Relaxed surfaces of MgPd5Sb (P4/mmm)

Miller indices refer to the conventional cell with roughly a = 4.1 Å, c = 7.3 Å. A slab's termination, or an adsorbate's site, needn't be the most stable one. Unless it was free, the lattice is the bulk crystal's, which may come from another functional.

A (001) slab (4 Mg, 20 Pd and 4 Sb atoms), relaxed in r2SCAN:
28
Lattice="5.6804 0 0 0 5.6804 0 0 0 28.9369" pbc="T T F"
Sb 2.84 0 7.428
Pd 1.352 1.488 8.899
Pd 4.328 1.488 8.899
Pd 1.352 4.192 8.899
Pd 4.328 4.192 8.899
Mg 0 0 10.794
Pd 2.84 0 10.769
Mg 2.84 2.84 10.794
Pd 0 2.84 10.894
Pd 1.434 1.406 12.764
Pd 4.247 1.406 12.764
Pd 1.434 4.274 12.764
Pd 4.247 4.274 12.764
Sb 0 2.84 14.446
Sb 2.84 0 14.491
Pd 1.406 1.434 16.173
Pd 4.274 1.434 16.173
Pd 1.406 4.247 16.173
Pd 4.274 4.247 16.173
Pd 2.84 0 18.043
Mg 0 0 18.143
Mg 2.84 2.84 18.143
Pd 0 2.84 18.167
Pd 1.488 1.352 20.038
Pd 4.192 1.352 20.038
Pd 1.488 4.328 20.038
Pd 4.192 4.328 20.038
Sb 0 2.84 21.509

A (001) slab (2 Mg, 10 Pd and 2 Sb atoms), relaxed in r2SCAN with the first 7 atoms held:
14
Lattice="4.0166 0 0 0 4.0166 0 0 0 27.2263" pbc="T T F"
Mg 0 0 10.814
Pd 2.008 2.008 10.814
Pd 2.008 0 12.758
Pd 0 2.008 12.758
Sb 2.008 2.008 14.468
Pd 2.008 0 16.179
Pd 0 2.008 16.179
Sb 2.008 2.008 7.205
Pd 2.008 0 8.872
Pd 0 2.008 8.872
Mg 0 0 18.132
Pd 2.008 2.008 18.106
Pd 2.008 0 19.987
Pd 0 2.008 19.987

A (112) slab (5 Mg, 25 Pd and 5 Sb atoms), relaxed in r2SCAN:
35
Lattice="5.6804 0 0 0 9.2564 0 0 0 23.4331" pbc="T T F"
Sb 0 1.224 7.14
Pd 1.461 3.451 7.223
Pd 4.22 3.451 7.223
Mg 0 5.797 7.315
Pd 2.84 5.83 7.33
Pd 1.388 8.239 7.378
Pd 4.293 8.239 7.378
Pd 1.413 1.613 9.362
Pd 4.268 1.613 9.362
Pd 0 4.026 9.498
Mg 2.84 4.029 9.516
Sb 2.84 8.685 9.474
Pd 1.425 6.442 9.578
Pd 4.255 6.442 9.578
Pd 1.41 9.153 11.631
Pd 4.27 9.153 11.631
Mg 0 2.285 11.717
Pd 2.84 2.285 11.717
Sb 0 6.913 11.717
Pd 1.41 4.672 11.802
Pd 4.27 4.672 11.802
Pd 0 0.543 13.935
Mg 2.84 0.54 13.917
Pd 1.425 7.383 13.855
Pd 4.255 7.383 13.855
Sb 2.84 5.141 13.959
Pd 1.413 2.956 14.071
Pd 4.268 2.956 14.071
Pd 1.388 5.586 16.055
Pd 4.293 5.586 16.055
Mg 0 8.028 16.118
Pd 2.84 7.996 16.103
Pd 1.461 1.118 16.21
Pd 4.22 1.118 16.21
Sb 0 3.345 16.293

A (100) slab (8 Mg, 40 Pd and 8 Sb atoms), relaxed in r2SCAN:
56
Lattice="4.0166 0 0 0 14.6169 0 0 0 30.3866" pbc="T T F"
Pd 2.008 5.571 7.244
Pd 2.008 9.046 7.244
Mg 0 7.308 7.41
Sb 2.008 3.576 9
Sb 2.008 11.041 9
Pd 0 1.932 9.234
Pd 0 5.277 9.197
Pd 0 9.34 9.197
Pd 0 12.685 9.234
Pd 2.008 0 9.333
Pd 2.008 7.308 9.334
Mg 0 0 11.232
Pd 2.008 1.997 11.188
Pd 2.008 5.237 11.15
Mg 0 7.308 11.186
Pd 2.008 9.38 11.15
Pd 2.008 12.619 11.188
Pd 2.008 7.308 13.116
Pd 2.008 0 13.189
Pd 0 1.937 13.208
Sb 2.008 3.642 13.218
Pd 0 5.361 13.17
Pd 0 9.255 13.17
Sb 2.008 10.974 13.218
Pd 0 12.68 13.208
Mg 0 0 15.225
Pd 2.008 1.909 15.212
Pd 2.008 5.4 15.175
Mg 0 7.308 15.162
Pd 2.008 9.217 15.175
Pd 2.008 12.708 15.212
Pd 0 1.947 17.217
Sb 2.008 3.666 17.169
Pd 0 5.372 17.178
Pd 2.008 7.308 17.198
Pd 0 9.245 17.178
Sb 2.008 10.951 17.169
Pd 0 12.67 17.217
Pd 2.008 0 17.271
Mg 0 0 19.201
Pd 2.008 2.071 19.236
Pd 2.008 5.311 19.199
Mg 0 7.308 19.154
Pd 2.008 9.306 19.199
Pd 2.008 12.546 19.236
Pd 2.008 0 21.053
Pd 2.008 7.308 21.053
Pd 0 2.032 21.189
Pd 0 5.376 21.153
Pd 0 9.24 21.153
Pd 0 12.585 21.189
Sb 2.008 3.732 21.386
Sb 2.008 10.885 21.386
Mg 0 0 22.976
Pd 2.008 1.738 23.143
Pd 2.008 12.879 23.143

A (101) slab (8 Mg, 40 Pd and 8 Sb atoms), relaxed in r2SCAN:
56
Lattice="4.0166 0 0 0 16.6789 0 0 0 28.4002" pbc="T T F"
Pd 2.008 15.798 7.395
Pd 2.008 13.201 8.05
Pd 2.008 4.897 8.097
Pd 0 0.773 8.222
Pd 0 9.112 8.306
Sb 2.008 2.337 8.759
Sb 2.008 10.656 8.77
Mg 0 14.794 9.014
Mg 0 6.43 9.057
Pd 0 3.746 9.712
Pd 0 12.087 9.699
Pd 2.008 8.1 9.843
Pd 2.008 16.561 9.959
Pd 2.008 13.788 10.704
Pd 2.008 5.43 10.751
Pd 2.008 2.711 11.428
Pd 2.008 11.075 11.42
Pd 0 7.155 11.662
Pd 0 15.491 11.671
Mg 0 4.454 12.44
Sb 2.008 8.652 12.424
Mg 0 12.778 12.415
Sb 2.008 0.307 12.505
Pd 0 10.141 13.246
Pd 0 1.828 13.279
Pd 2.008 14.467 13.349
Pd 2.008 6.185 13.398
Pd 2.008 3.523 14.197
Pd 2.008 11.823 14.203
Pd 2.008 9.16 15.002
Pd 2.008 0.878 15.051
Pd 0 13.517 15.121
Pd 0 5.204 15.154
Sb 2.008 15.038 15.896
Mg 0 2.568 15.985
Sb 2.008 6.693 15.976
Mg 0 10.892 15.96
Pd 0 8.191 16.738
Pd 0 16.533 16.729
Pd 2.008 4.27 16.981
Pd 2.008 12.634 16.972
Pd 2.008 9.916 17.65
Pd 2.008 1.558 17.697
Pd 2.008 15.464 18.441
Pd 2.008 7.245 18.557
Pd 0 3.258 18.701
Pd 0 11.599 18.688
Mg 0 8.916 19.343
Mg 0 0.551 19.386
Sb 2.008 4.689 19.63
Sb 2.008 13.009 19.641
Pd 0 6.234 20.094
Pd 0 14.572 20.179
Pd 2.008 10.448 20.304
Pd 2.008 2.145 20.351
Pd 2.008 16.226 21.005

A (113) slab (12 Mg, 60 Pd and 12 Sb atoms), relaxed in r2SCAN:
84
Lattice="11.3608 0 0 2.8402 11.2256 0 0 0 25.4147" pbc="T T F"
Sb 11.387 0.539 7.237
Pd 4.274 2.525 7.739
Pd 7.082 2.515 7.724
Pd 1.536 2.577 7.67
Pd 9.84 2.557 7.653
Mg 5.678 4.775 8.236
Pd 8.501 4.809 8.2
Mg 11.365 4.784 8.191
Pd 2.865 4.851 8.207
Pd 7.084 7.126 8.673
Pd 9.945 7.1 8.664
Pd 12.75 7.141 8.696
Pd 4.31 7.166 8.706
Sb 11.288 9.336 8.877
Sb 5.755 9.355 8.911
Pd 9.914 0.247 9.35
Pd 1.461 0.265 9.377
Pd 4.307 0.304 9.391
Pd 7.06 0.294 9.369
Mg 2.868 2.608 10.034
Pd 5.689 2.605 10.05
Mg 8.501 2.592 10.018
Pd 11.356 2.575 9.965
Pd 9.928 4.947 10.521
Pd 1.428 4.95 10.525
Pd 4.251 4.968 10.561
Pd 7.121 4.965 10.557
Sb 2.849 7.176 10.834
Sb 8.514 7.185 10.827
Pd 12.761 9.33 11.121
Pd 4.279 9.348 11.17
Pd 9.941 9.349 11.157
Pd 7.104 9.364 11.202
Pd 2.854 0.437 11.825
Mg 5.685 0.441 11.824
Pd 8.513 0.426 11.79
Mg 11.359 0.423 11.791
Pd 1.407 2.759 12.365
Pd 4.276 2.776 12.409
Pd 7.1 2.773 12.403
Pd 9.949 2.755 12.363
Sb 5.69 4.991 12.725
Sb 11.351 4.972 12.69
Pd 4.273 7.204 13.05
Pd 9.941 7.19 13.012
Pd 12.765 7.187 13.006
Pd 7.092 7.208 13.052
Pd 2.826 9.525 13.589
Mg 5.682 9.54 13.623
Pd 8.528 9.537 13.625
Mg 11.356 9.522 13.591
Pd 1.402 0.615 14.245
Pd 9.937 0.599 14.213
Pd 4.28 0.633 14.293
Pd 7.1 0.614 14.258
Sb 2.831 2.787 14.581
Sb 8.527 2.778 14.588
Pd 1.43 4.995 14.854
Pd 4.252 5.013 14.89
Pd 7.114 5.016 14.894
Pd 9.92 4.998 14.858
Mg 2.813 7.355 15.381
Pd 5.685 7.388 15.449
Mg 8.54 7.371 15.397
Pd 11.352 7.358 15.365
Pd 4.219 9.697 16.038
Pd 9.981 9.669 16.046
Pd 12.734 9.659 16.024
Pd 7.127 9.715 16.065
Sb 5.753 0.627 16.538
Sb 11.286 0.608 16.504
Pd 1.371 2.797 16.709
Pd 4.291 2.822 16.719
Pd 9.957 2.837 16.742
Pd 7.096 2.862 16.751
Pd 2.815 5.112 17.208
Mg 5.676 5.179 17.224
Pd 8.54 5.154 17.215
Mg 11.363 5.188 17.179
Pd 4.144 7.386 17.745
Pd 9.959 7.448 17.69
Pd 12.767 7.438 17.675
Pd 7.201 7.406 17.762
Sb 5.655 9.424 18.178

A (102) slab (8 Mg, 40 Pd and 8 Sb atoms), relaxed in r2SCAN with the first 22 atoms held:
56
Lattice="8.0333 0 0 0 10.8604 0 0 0 25.132" pbc="T T F"
Pd 2.008 8.528 11.214
Pd 6.025 8.528 11.214
Pd 2.008 0.462 11.301
Pd 6.025 0.462 11.301
Sb 2.008 5.892 11.301
Sb 6.025 5.892 11.301
Pd 2.008 3.255 11.387
Pd 6.025 3.255 11.387
Pd 0 7.043 12.566
Pd 4.017 7.043 12.566
Pd 0 1.77 12.738
Pd 4.017 1.77 12.738
Mg 0 9.836 12.652
Mg 4.017 9.836 12.652
Pd 2.008 5.557 13.917
Pd 6.025 5.557 13.917
Sb 2.008 2.921 14.004
Sb 6.025 2.921 14.004
Pd 2.008 8.351 14.004
Pd 6.025 8.351 14.004
Pd 2.008 0.284 14.09
Pd 6.025 0.284 14.09
Pd 0 2.208 7.355
Mg 0 4.894 7.427
Mg 4.017 4.932 7.476
Pd 0 7.665 7.558
Pd 4.017 7.678 7.562
Pd 1.985 0.731 8.54
Pd 6.048 0.731 8.54
Sb 2.004 8.961 8.531
Sb 6.029 8.961 8.531
Pd 2.04 3.452 8.612
Pd 5.993 3.452 8.612
Pd 2.007 6.237 8.695
Pd 6.026 6.237 8.695
Pd 4.017 10.046 9.831
Mg 4.017 1.944 9.927
Pd 0 10.021 9.853
Mg 0 1.939 10.004
Pd 0 4.743 10.067
Pd 4.017 4.723 10.072
Pd 0 4.184 15.129
Pd 4.017 4.052 15.314
Mg 0 6.876 15.344
Mg 4.017 6.792 15.385
Pd 0 9.629 15.44
Pd 4.017 9.505 15.459
Pd 4.017 1.375 15.825
Pd 1.481 2.378 16.501
Pd 6.552 2.378 16.501
Pd 1.964 5.312 16.604
Pd 6.069 5.312 16.604
Pd 1.98 8.038 16.728
Pd 6.054 8.038 16.728
Sb 1.997 10.694 16.765
Sb 6.036 10.694 16.765

A (111) slab (8 Mg, 40 Pd and 8 Sb atoms), relaxed in r2SCAN:
56
Lattice="8.3395 0 0 -3.8692 10.6816 0 0 0 24.9093" pbc="T T F"
Sb 2.212 0.824 7.22
Pd -0.195 1.46 7.938
Pd -2.213 6.648 7.935
Pd -3.089 9.469 7.929
Pd -1.308 4.102 7.951
Pd 5.411 1.959 8.538
Mg 2.581 10.004 8.548
Mg 4.431 4.621 8.593
Pd 3.561 7.333 8.565
Pd -0.11 10.51 9.04
Pd 2.755 2.526 9.084
Pd 0.957 7.84 9.133
Pd 1.854 5.276 9.169
Sb -1.537 8.385 9.707
Sb 0.317 3.252 9.759
Pd 7.188 1.113 10.516
Pd 6.167 3.741 10.549
Pd 4.307 9.094 10.53
Pd 5.21 6.419 10.56
Mg 4.472 1.612 11.103
Pd 1.588 9.636 11.109
Pd 3.499 4.289 11.186
Mg 2.567 6.975 11.189
Pd 1.786 2.164 11.724
Pd -0.14 7.493 11.745
Pd -1.124 10.148 11.675
Pd 0.838 4.844 11.795
Sb 0.305 0.112 12.448
Sb -1.638 5.446 12.462
Pd 6.168 0.714 13.114
Pd 5.22 3.394 13.185
Pd 4.261 6.093 13.234
Pd 3.276 8.747 13.164
Pd 3.507 1.269 13.724
Mg 0.569 9.265 13.72
Mg 2.534 3.946 13.807
Pd 1.549 6.604 13.801
Pd -2.073 9.821 14.35
Pd 0.839 1.818 14.36
Pd -0.182 4.445 14.394
Pd -1.17 7.146 14.38
Sb 6.689 2.306 15.151
Sb 4.674 7.855 15.203
Pd 5.152 0.283 15.741
Pd 4.251 3.032 15.826
Pd 2.18 8.401 15.776
Pd 3.247 5.73 15.87
Mg 2.575 0.938 16.316
Pd -0.424 8.907 16.344
Pd 1.595 3.6 16.371
Mg 0.556 6.236 16.361
Pd -0.025 1.457 16.959
Pd -1.139 4.099 16.971
Pd -2.114 6.771 16.981
Pd -2.989 9.592 16.975
Sb 4.794 4.734 17.689
